Relaxed structures: Ia-3 Lu2O3(110) on F-43m CdS(110)

2 cells of Lu2O3(110) on 6 of CdS(110), with [001] along [1-1-1]; the film is strained by −0.8% and −0.8% in the plane and +0.8% along its normal. The learned potential PET-MAD placed the film on the substrate, for up to three pairs of terminations. DFT then relaxed up to 6 Å on each side of the interface, with the rest of the substrate held and the rest of the film rigid, and the same atoms of each slab alone.

The strained slab of Ia-3 Lu2O3(110) alone (80 Lu and 120 O atoms), relaxed in r2SCAN+rVV10:
200
Lattice="8.2902 5.862 0 -8.2902 11.7241 0 0 0 30.24" pbc="T T F"
O 4.754 6.373 6.734
O -3.536 9.304 6.734
O 3.387 9.557 6.738
O -4.903 12.488 6.738
Lu 0.624 6.044 6.789
O 0.636 8.163 6.803
O -7.654 11.094 6.803
Lu 0.624 14.837 6.789
O 0.993 3.954 6.928
O 0.993 12.747 6.928
Lu 2.671 2.687 7.01
Lu 6.79 5.637 6.993
Lu -1.5 8.568 6.993
Lu 2.671 11.48 7.01
O -1.145 1.811 7.122
O -1.363 6.327 7.074
O -1.145 10.604 7.122
O -1.363 15.12 7.074
Lu 5.136 8.454 7.183
Lu -3.154 11.385 7.183
O 3.908 3.649 8.328
O -4.382 6.58 8.328
Lu 2.043 8.586 8.318
Lu -6.247 11.517 8.318
O 1.833 6.326 8.455
O -6.457 9.257 8.455
Lu -0.185 2.949 8.571
O -2.115 3.918 8.612
Lu 3.977 5.815 8.645
Lu -4.313 8.746 8.645
Lu -0.185 11.742 8.57
O -2.115 12.711 8.612
O 1.781 1.912 8.72
O 1.781 10.705 8.72
Lu -2.358 6.007 8.937
Lu -2.358 14.8 8.937
O 6.093 5.323 8.968
O 4.085 7.965 8.976
O -2.197 8.254 8.968
O -4.205 10.896 8.976
O -1.162 1.909 10.324
Lu 2.804 3.108 10.276
O 1.104 8.303 10.312
O -1.162 10.702 10.324
O -7.187 11.234 10.312
Lu 2.804 11.901 10.276
O 0.751 3.94 10.402
O 0.751 12.733 10.402
Lu 1.168 6.05 10.51
Lu 5.315 8.95 10.498
Lu -2.975 11.881 10.498
Lu 1.168 14.843 10.51
O -0.957 6.345 10.591
O -0.956 15.138 10.591
O -3.538 5.198 10.668
O 3.247 5.189 10.651
Lu 7.26 5.668 10.744
O -5.043 8.12 10.651
Lu -1.03 8.599 10.744
O -3.538 13.991 10.668
O 3.997 8.118 11.988
O -4.293 11.049 11.988
O 2.169 2.163 12.077
Lu -0.006 2.742 12.063
O 2.169 10.956 12.077
Lu -0.006 11.535 12.063
O 5.759 5.089 12.233
O -2.532 8.02 12.233
Lu -2.222 5.845 12.312
Lu 1.925 8.776 12.311
Lu -6.366 11.707 12.311
Lu -2.222 14.638 12.312
O -1.909 3.668 12.392
O -1.909 12.461 12.392
O 1.679 6.598 12.545
O -6.611 9.529 12.545
O -0.149 0.644 12.634
Lu 3.855 6.018 12.559
Lu -4.435 8.949 12.559
O -0.149 9.437 12.634
Lu 4.9 8.962 13.887
Lu -3.39 11.893 13.887
O 0.589 3.559 13.985
O -3.489 5.353 14.044
O -0.923 6.482 13.972
O 0.589 12.352 13.985
O -3.489 14.146 14.044
O -0.923 15.275 13.972
Lu 2.671 2.712 14.138
Lu 6.838 5.658 14.137
Lu -1.452 8.589 14.137
Lu 2.671 11.505 14.138
O 3.107 4.814 14.23
O -5.183 7.745 14.23
O 5.025 6.862 14.301
O 2.772 9.253 14.289
O -3.265 9.793 14.301
O -5.518 12.184 14.289
Lu 1.021 5.664 14.384
Lu 1.021 14.457 14.384
O -0.219 0.737 15.64
O -0.219 9.53 15.64
O -2.282 3.405 15.725
Lu -2.103 5.653 15.711
O -2.282 12.198 15.725
Lu -2.103 14.446 15.711
O 2.055 6.866 15.882
O -6.236 9.797 15.882
Lu -0.149 2.914 15.962
O 5.942 4.822 16.041
Lu 3.999 5.844 15.961
O -2.349 7.753 16.041
Lu -4.292 8.775 15.961
Lu -0.149 11.707 15.962
O 1.984 2.424 16.198
Lu 1.807 8.967 16.211
O 1.984 11.217 16.198
Lu -6.483 11.898 16.211
O -0.077 5.091 16.284
O -0.077 13.884 16.284
Lu 6.975 6.026 17.538
Lu -1.316 8.957 17.538
O 2.967 4.83 17.622
O -3.071 5.367 17.634
O -5.323 7.761 17.622
O -3.071 14.16 17.634
O 4.887 6.877 17.693
O -3.403 9.808 17.693
Lu 1.158 6.032 17.787
Lu 5.322 8.978 17.786
Lu -2.969 11.909 17.786
Lu 1.158 14.825 17.787
O -0.882 2.267 17.939
O 3.192 9.269 17.881
O -0.882 11.06 17.939
O -5.098 12.2 17.881
Lu 3.092 2.728 18.036
O 0.626 8.141 17.952
O -7.664 11.072 17.952
Lu 3.092 11.521 18.036
O -0.144 5.176 19.283
O -0.144 13.969 19.283
O 6.33 5.107 19.392
Lu 4.153 5.669 19.391
O -1.961 8.038 19.392
Lu -4.137 8.6 19.391
O 1.612 2.148 19.556
Lu -2.229 5.842 19.613
Lu 1.944 8.78 19.627
O 1.612 10.942 19.556
Lu -6.346 11.711 19.627
Lu -2.229 14.635 19.613
O 2.249 6.604 19.694
O -6.042 9.535 19.694
Lu -0.299 3.095 19.848
Lu -0.299 11.888 19.848
O -2.489 3.657 19.891
O -2.489 12.45 19.891
O 3.98 3.56 19.974
O -4.31 6.491 19.974
Lu 0.795 6.06 21.227
Lu 0.795 14.853 21.227
O 4.76 6.518 21.31
O 0.671 8.274 21.326
O -3.53 9.449 21.31
O 3.233 9.4 21.349
O -7.619 11.205 21.326
O -5.057 12.331 21.349
Lu 6.848 5.672 21.497
Lu -1.442 8.603 21.497
O -1.04 1.945 21.61
Lu 2.7 2.7 21.58
O 0.888 3.926 21.622
O -1.379 6.336 21.575
O -1.041 10.738 21.61
Lu 2.7 11.493 21.58
O 0.888 12.719 21.622
O -1.379 15.129 21.575
Lu 5.189 8.664 21.922
Lu -3.102 11.595 21.922
O 3.975 3.656 22.979
O 1.896 6.337 23.008
O -4.315 6.588 22.979
Lu 2.117 8.539 23.013
O -6.394 9.268 23.008
Lu -6.173 11.47 23.013
Lu -0.102 2.959 23.157
Lu 4.02 5.886 23.198
Lu -4.27 8.817 23.198
Lu -0.102 11.752 23.157
O 1.555 1.746 23.387
O -1.924 4.04 23.377
Lu -2.368 6.126 23.381
O 1.555 10.539 23.387
O -1.924 12.834 23.377
Lu -2.368 14.919 23.381
O 6.175 5.308 23.515
O -2.116 8.239 23.515
O 4.052 7.97 23.6
O -4.238 10.901 23.6

The interface (66 Cd, 80 Lu, 120 O and 66 S atoms), relaxed in r2SCAN+rVV10:
332
Lattice="8.2902 5.862 0 -8.2902 11.7241 0 0 0 53.76" pbc="T T F"
S 2.08 1.59 6.972
S -2.065 7.452 6.972
S 2.08 7.452 6.972
S 6.225 7.452 6.972
S -2.065 13.314 6.972
S 2.08 13.314 6.972
Cd 0.007 0.443 7.62
Cd -4.138 6.305 7.62
Cd 0.007 6.305 7.62
Cd 4.152 6.305 7.62
Cd -4.138 12.167 7.62
Cd 0.007 12.167 7.62
Cd -2.067 2.965 9.069
Cd 2.078 2.965 9.069
Cd -6.213 8.827 9.069
Cd -2.067 8.827 9.069
Cd 2.078 8.827 9.069
Cd -2.067 14.689 9.069
S 0.005 4.418 9.238
S 4.151 4.418 9.238
S -4.14 10.28 9.238
S 0.005 10.28 9.238
S 4.151 10.28 9.238
S 0.005 16.142 9.238
S 2.076 1.511 11.209
S -2.069 7.373 11.209
S 2.076 7.373 11.209
S 6.221 7.373 11.209
S -2.069 13.235 11.209
S 2.076 13.235 11.209
Cd 0.003 0.048 11.303
Cd -4.142 5.91 11.303
Cd 0.003 5.91 11.303
Cd 4.149 5.91 11.303
Cd -4.142 11.772 11.303
Cd 0.003 11.772 11.303
Cd -2.073 2.931 13.313
Cd 2.073 2.931 13.313
S 0 4.397 13.313
S 4.145 4.396 13.313
Cd -6.218 8.793 13.313
Cd -2.072 8.793 13.313
Cd 2.073 8.793 13.313
S -4.145 10.259 13.313
S 0 10.258 13.313
S 4.145 10.259 13.313
Cd -2.073 14.655 13.313
S 0 16.121 13.313
Cd 0 0 15.386
S 2.073 1.466 15.386
Cd -4.145 5.862 15.386
Cd 0 5.862 15.386
Cd 4.145 5.862 15.386
S -2.073 7.328 15.386
S 2.073 7.328 15.386
S 6.218 7.327 15.386
Cd -4.145 11.724 15.386
Cd 0 11.724 15.386
S -2.073 13.19 15.386
S 2.072 13.19 15.386
Cd -2.073 2.931 17.459
Cd 2.073 2.931 17.459
S 0 4.397 17.459
S 4.145 4.396 17.459
Cd -6.218 8.793 17.459
Cd -2.072 8.793 17.459
Cd 2.073 8.793 17.459
S -4.145 10.259 17.459
S 0 10.258 17.459
S 4.145 10.259 17.459
Cd -2.073 14.655 17.459
S 0 16.121 17.459
Cd 0 0 19.531
S 2.073 1.466 19.531
Cd -4.145 5.862 19.531
Cd 0 5.862 19.531
Cd 4.145 5.862 19.531
S -2.073 7.328 19.531
S 2.073 7.328 19.531
S 6.218 7.327 19.531
Cd -4.145 11.724 19.531
Cd 0 11.724 19.531
S -2.073 13.19 19.531
S 2.072 13.19 19.531
Cd -2.073 2.931 21.604
Cd 2.073 2.931 21.604
S 0 4.397 21.604
S 4.145 4.396 21.604
Cd -6.218 8.793 21.604
Cd -2.072 8.793 21.604
Cd 2.073 8.793 21.604
S -4.145 10.259 21.604
S 0 10.258 21.604
S 4.145 10.259 21.604
Cd -2.073 14.655 21.604
S 0 16.121 21.604
Cd -4.251 6.04 23.457
S 6.252 7.2 23.511
Cd 4.105 5.898 23.628
S 2.006 7.282 23.618
S -6.196 13.146 23.631
Cd -0.097 5.884 23.653
S -1.99 13.163 23.711
S 1.964 13.287 23.739
S -2.148 7.41 23.775
Cd 0.016 11.608 23.768
Cd -4.087 11.721 23.765
Cd 0.041 17.465 23.8
Cd 6.028 8.856 25.326
S 3.848 10.084 25.307
Cd 2.263 3.204 25.418
S -0.112 4.244 25.606
S 4.493 4.362 25.586
Cd -6.365 9.029 25.765
Cd 1.911 8.486 25.898
Cd -2.212 8.857 25.941
S -0.023 10.121 25.89
Cd -1.769 14.548 25.867
S -4.222 10.38 25.98
S -0.024 16.423 26.104
Cd -4.278 6.15 26.726
S 2.062 6.435 27.289
Cd -0.297 5.829 27.618
Cd 4.521 5.779 27.646
S 5.924 7.845 27.637
S 2.401 2.153 27.682
S 2.059 13.189 27.665
Cd 0.056 1.645 27.806
S -2.325 7.133 27.9
Cd 0.065 11.683 27.921
S -2.107 13.074 27.898
Cd -4.774 11.681 28.162
O 4.254 5.215 29.746
O -6.113 10.843 29.732
Lu 3.873 3.068 29.924
O 2.069 8.029 29.916
O -0.381 10.594 29.859
Lu -4.233 6.179 30.006
O -4.082 8.317 30.047
O -0.325 1.681 30.052
Lu 2.054 5.918 30.091
Lu 6.158 8.765 30.209
O 4.405 9.934 30.224
O -4.071 12.685 30.238
Lu 2.093 14.561 30.164
O -0.058 6.301 30.252
Lu -2.102 11.795 30.266
Lu 0.13 8.554 30.365
O 0.054 15.119 30.518
Lu 0.206 17.242 30.469
O 2.048 3.735 30.558
O 2.126 12.401 30.605
Lu 3.213 8.652 31.552
O -1.053 3.881 31.725
Lu -5.063 11.462 31.68
O -3.354 15.09 31.747
Lu 0.75 2.684 31.848
O -3.273 6.356 31.837
O 5.28 7.738 31.77
O -1.055 12.699 31.781
Lu 4.867 5.599 31.867
O -2.964 10.707 31.866
Lu 0.77 11.506 31.899
O 2.832 6.456 32.032
O -1.246 8.23 32.02
Lu -3.379 8.588 31.977
O 1.228 9.421 32.045
O 6.988 5.311 32.051
Lu -1.148 6.013 32.123
O -5.494 9.398 32.125
O -7.014 12.27 32.071
Lu -1.184 14.829 32.177
O 2.026 3.519 33.432
Lu 6.038 8.93 33.503
O 3.871 9.501 33.506
O 2.029 12.307 33.45
O -4.42 12.436 33.515
Lu -2.234 11.884 33.551
O 0.3 6.581 33.656
Lu -0.017 8.75 33.748
Lu -4.193 14.615 33.741
O 0.279 15.379 33.696
O -0.343 2.117 33.801
O -0.346 10.914 33.831
Lu 4.118 11.675 33.756
Lu -0.039 17.542 33.771
O -2.079 5.147 34.048
O 4.369 5.068 33.955
Lu 2.197 5.634 33.968
O -3.947 7.973 34.024
Lu 2.182 14.416 34.006
O -2.117 13.971 34.076
Lu 1.133 2.698 35.318
Lu 1.133 11.491 35.318
O 6.959 5.181 35.403
O -1.331 8.111 35.403
O 5.453 8.101 35.414
O -2.837 11.033 35.414
O 1.239 9.239 35.473
O -7.051 12.17 35.473
Lu -0.8 6.005 35.567
Lu 3.365 8.948 35.566
Lu -4.925 11.879 35.566
Lu -0.8 14.798 35.567
O 3.26 2.405 35.719
O 1.01 4.801 35.732
O 2.93 6.843 35.661
O -5.361 9.775 35.661
O 3.26 11.198 35.719
O 1.011 13.594 35.732
Lu 5.02 5.999 35.816
Lu -3.27 8.93 35.816
O -2.033 5.055 37.069
Lu 8.145 6.004 37.143
Lu -0.145 8.935 37.143
O -2.033 13.848 37.069
O 0.034 2.386 37.157
O 0.034 11.179 37.157
O 3.989 4.795 37.314
O -4.301 7.726 37.314
Lu 2.042 5.812 37.392
Lu 6.187 8.744 37.391
Lu -2.103 11.675 37.391
Lu 2.041 14.605 37.392
O 0.093 6.832 37.472
O 0.093 15.625 37.472
O 4.052 9.238 37.626
Lu 4.231 11.484 37.639
O -4.238 12.169 37.626
Lu -4.06 14.415 37.639
O 6.119 6.569 37.714
O -2.171 9.5 37.714
Lu -0.936 5.625 38.968
Lu -0.936 14.418 38.968
O 1.155 4.781 39.124
O 3.075 6.824 39.053
O 0.823 9.224 39.065
O -5.215 9.755 39.053
O -7.467 12.155 39.065
O 1.155 13.574 39.124
Lu 0.719 2.676 39.218
Lu 4.885 5.623 39.218
Lu -3.405 8.554 39.218
Lu 0.719 11.469 39.218
O 2.846 2.386 39.31
O 2.846 11.18 39.31
O -1.37 3.522 39.369
O -2.874 6.443 39.382
O -1.37 12.315 39.369
O -2.874 15.236 39.382
Lu 2.952 8.929 39.465
Lu -5.338 11.86 39.465
O 6.184 6.471 40.72
O -2.106 9.402 40.72
Lu 1.901 5.988 40.791
O -0.279 6.568 40.805
Lu 1.901 14.781 40.791
O -0.279 15.361 40.805
Lu -0.03 8.743 41.042
O 4.43 9.503 40.963
Lu 4.114 11.677 41.042
O -3.86 12.434 40.963
Lu -4.176 14.608 41.042
Lu -0.03 17.536 41.042
O 3.798 5.056 41.122
O -4.492 7.987 41.122
O 0.218 2.124 41.279
Lu 6.328 8.57 41.292
O 0.218 10.917 41.279
Lu -1.962 11.501 41.292
O 2.046 8.085 41.365
O -6.244 11.016 41.365
Lu 5.3 5.64 42.641
Lu -2.99 8.571 42.641
O 2.792 2.228 42.701
O 1.304 5.153 42.714
O 2.792 11.021 42.701
O 1.304 13.946 42.714
O -2.909 6.307 42.785
O -2.909 15.1 42.785
Lu -0.781 6.02 42.865
Lu 3.35 8.912 42.889
Lu -4.94 11.843 42.889
Lu -0.781 14.813 42.865
O -1.213 3.908 42.972
O -1.213 12.701 42.972
Lu 0.847 3.065 43.107
O 7.445 5.353 43.074
O 5.171 7.741 43.055
O -0.845 8.284 43.074
O -3.119 10.672 43.055
Lu 0.847 11.858 43.107
O 4.148 5.301 44.433
O 2.113 7.941 44.415
O -4.142 8.232 44.433
O -6.177 10.872 44.415
Lu 3.987 3.04 44.46
Lu 3.987 11.834 44.46
O -0.177 1.878 44.687
O -0.177 10.671 44.687
Lu 2.015 5.782 44.761
O 4.205 9.745 44.785
O -4.085 12.676 44.785
Lu 2.015 14.575 44.761
O -0.148 6.268 44.942
Lu 6.147 8.784 44.857
Lu -2.143 11.715 44.857
O -0.148 15.061 44.942
O 1.96 3.61 45.063
Lu 0.069 8.554 45.11
O 1.96 12.403 45.063
Lu 0.069 17.347 45.11
Lu 3.162 8.418 46.245
Lu -5.129 11.349 46.245
O 5.177 7.644 46.308
O -3.113 10.575 46.308
Lu 0.73 2.663 46.416
Lu 4.822 5.589 46.439
O -3.348 6.265 46.352
Lu -3.468 8.52 46.439
Lu 0.73 11.456 46.416
O -3.348 15.058 46.352
O -0.964 3.896 46.547
O -0.964 12.689 46.547
O 6.96 5.189 46.639
Lu -1.345 5.994 46.638
O -1.33 8.12 46.639
Lu -1.345 14.787 46.638
O 2.761 6.332 46.691
O -5.529 9.263 46.691
O 1.419 9.525 46.713
O -6.872 12.456 46.713

The strained slab of Ia-3 Lu2O3(110) alone (80 Lu and 120 O atoms), relaxed in r2SCAN+rVV10:
200
Lattice="8.2902 5.862 0 -8.2902 11.7241 0 0 0 30.24" pbc="T T F"
O 2.114 7.919 6.723
O -6.177 10.85 6.723
O 4.192 5.254 6.796
O -4.098 8.185 6.796
O -0.405 1.696 6.949
Lu 3.951 3.158 6.93
O -0.405 10.489 6.949
Lu 3.951 11.951 6.93
O 4.406 9.866 6.99
O -3.884 12.797 6.99
Lu 2.067 5.852 7.115
Lu 2.067 14.645 7.115
Lu 6.224 8.765 7.155
Lu -2.066 11.696 7.155
O -0.03 6.303 7.308
Lu 0.176 8.499 7.307
O -0.03 15.096 7.308
Lu 0.176 17.292 7.307
O 2.023 3.623 7.352
O 2.024 12.416 7.352
Lu 3.236 8.611 8.403
Lu -5.054 11.542 8.403
Lu 0.735 2.66 8.728
O -1.072 3.885 8.654
O -3.338 6.318 8.708
O 5.292 7.762 8.691
O -2.999 10.693 8.691
Lu 0.735 11.453 8.728
O -1.072 12.678 8.654
O -3.338 15.111 8.708
Lu 4.894 5.628 8.8
Lu -3.396 8.559 8.8
O 7.007 5.294 8.949
O -1.284 8.225 8.949
O 1.279 9.362 8.941
O -7.011 12.293 8.941
O 2.824 6.473 8.98
O -5.466 9.404 8.98
Lu -1.17 6.024 9.057
Lu -1.171 14.817 9.057
O 2.028 3.514 10.3
O 2.028 12.306 10.3
Lu 6.036 8.935 10.417
O 3.869 9.498 10.377
Lu -2.254 11.866 10.417
O -4.421 12.429 10.377
O 0.294 6.571 10.568
Lu -0.018 8.741 10.644
O 0.294 15.364 10.568
Lu -0.018 17.534 10.644
O -0.345 2.107 10.697
O -0.345 10.9 10.697
Lu 4.102 11.67 10.655
Lu -4.188 14.601 10.655
O 4.357 5.056 10.874
Lu 2.192 5.621 10.882
O -3.934 7.987 10.874
Lu 2.192 14.414 10.882
O -2.104 5.151 10.963
O -2.104 13.944 10.963
Lu 1.133 2.69 12.204
Lu 1.133 11.483 12.204
O 6.959 5.172 12.289
O -1.331 8.103 12.289
O 5.453 8.093 12.3
O -2.837 11.024 12.3
O 1.239 9.23 12.36
O -7.051 12.162 12.36
Lu -0.8 5.997 12.454
O 2.929 6.835 12.547
Lu 3.365 8.94 12.452
O -5.361 9.766 12.547
Lu -4.926 11.871 12.452
Lu -0.8 14.79 12.454
O 3.26 2.397 12.606
O 1.01 4.793 12.618
O 3.26 11.19 12.606
O 1.01 13.586 12.618
Lu 5.02 5.99 12.702
Lu -3.271 8.922 12.702
O 0.034 2.378 14.044
O -2.033 5.047 13.955
Lu 8.145 5.996 14.03
Lu -0.145 8.927 14.03
O 0.034 11.171 14.044
O -2.033 13.84 13.955
O 3.989 4.786 14.2
O -4.302 7.717 14.2
Lu 2.041 5.804 14.279
Lu 6.187 8.736 14.278
Lu -2.103 11.667 14.278
Lu 2.041 14.597 14.279
O 0.093 6.824 14.359
O 0.093 15.617 14.359
O 4.052 9.23 14.512
Lu 4.23 11.476 14.526
O -4.238 12.161 14.512
Lu -4.06 14.407 14.526
O 6.119 6.561 14.601
O -2.172 9.492 14.601
Lu -0.936 5.617 15.854
O 3.075 6.816 15.939
O -5.216 9.747 15.939
Lu -0.936 14.41 15.854
O 1.155 4.773 16.011
O 0.823 9.216 15.952
O -7.467 12.147 15.952
O 1.155 13.566 16.011
Lu 0.719 2.668 16.105
Lu 4.885 5.615 16.104
Lu -3.405 8.546 16.104
Lu 0.719 11.461 16.105
O 2.846 2.378 16.197
O 2.846 11.171 16.197
O -1.371 3.514 16.256
O -2.874 6.435 16.268
O -1.371 12.307 16.256
O -2.874 15.228 16.268
Lu 2.951 8.921 16.351
Lu -5.339 11.852 16.351
O 6.184 6.463 17.607
O -2.107 9.394 17.607
Lu 1.9 5.98 17.678
O -0.28 6.56 17.692
Lu 1.9 14.773 17.678
O -0.28 15.353 17.692
O 4.43 9.495 17.849
O -3.861 12.426 17.849
Lu -0.031 8.735 17.929
Lu 4.114 11.669 17.928
Lu -4.176 14.6 17.928
Lu -0.031 17.528 17.929
O 3.798 5.048 18.008
O -4.492 7.979 18.008
O 0.218 2.116 18.165
Lu 6.328 8.561 18.178
O 0.218 10.909 18.165
Lu -1.963 11.493 18.178
O 2.046 8.077 18.251
O -6.244 11.008 18.251
Lu 5.3 5.631 19.527
Lu -2.991 8.562 19.527
O 2.791 2.22 19.588
O 1.303 5.145 19.6
O 2.791 11.013 19.588
O 1.303 13.938 19.6
O -2.91 6.299 19.671
O -2.91 15.092 19.671
Lu -0.781 6.012 19.752
Lu 3.35 8.904 19.775
Lu -4.94 11.835 19.775
Lu -0.781 14.805 19.752
O -1.213 3.9 19.858
O 5.171 7.733 19.942
O -3.12 10.664 19.942
O -1.213 12.693 19.858
Lu 0.846 3.057 19.994
O 7.445 5.345 19.961
O -0.846 8.276 19.961
Lu 0.846 11.85 19.994
Lu 3.986 3.032 21.346
O 4.148 5.293 21.319
O 2.113 7.933 21.301
O -4.143 8.224 21.319
O -6.177 10.864 21.301
Lu 3.986 11.825 21.346
O -0.178 1.87 21.573
Lu 2.015 5.774 21.648
O -0.177 10.663 21.573
Lu 2.015 14.567 21.648
Lu 6.147 8.776 21.743
O 4.205 9.737 21.672
Lu -2.144 11.707 21.743
O -4.085 12.668 21.672
O -0.148 6.26 21.829
O -0.148 15.053 21.829
O 1.96 3.602 21.95
O 1.96 12.395 21.95
Lu 0.068 8.546 21.997
Lu 0.068 17.339 21.997
Lu 3.161 8.41 23.132
Lu -5.129 11.341 23.132
O -3.349 6.257 23.238
O 5.177 7.635 23.194
O -3.113 10.566 23.194
O -3.349 15.05 23.238
Lu 0.73 2.655 23.302
Lu 4.822 5.581 23.326
Lu -3.468 8.512 23.326
Lu 0.73 11.448 23.302
O -0.964 3.888 23.434
O -0.964 12.681 23.434
O 6.96 5.181 23.526
Lu -1.345 5.986 23.525
O -1.33 8.112 23.526
Lu -1.345 14.779 23.525
O 2.761 6.324 23.577
O -5.53 9.255 23.577
O 1.418 9.517 23.599
O -6.872 12.448 23.599
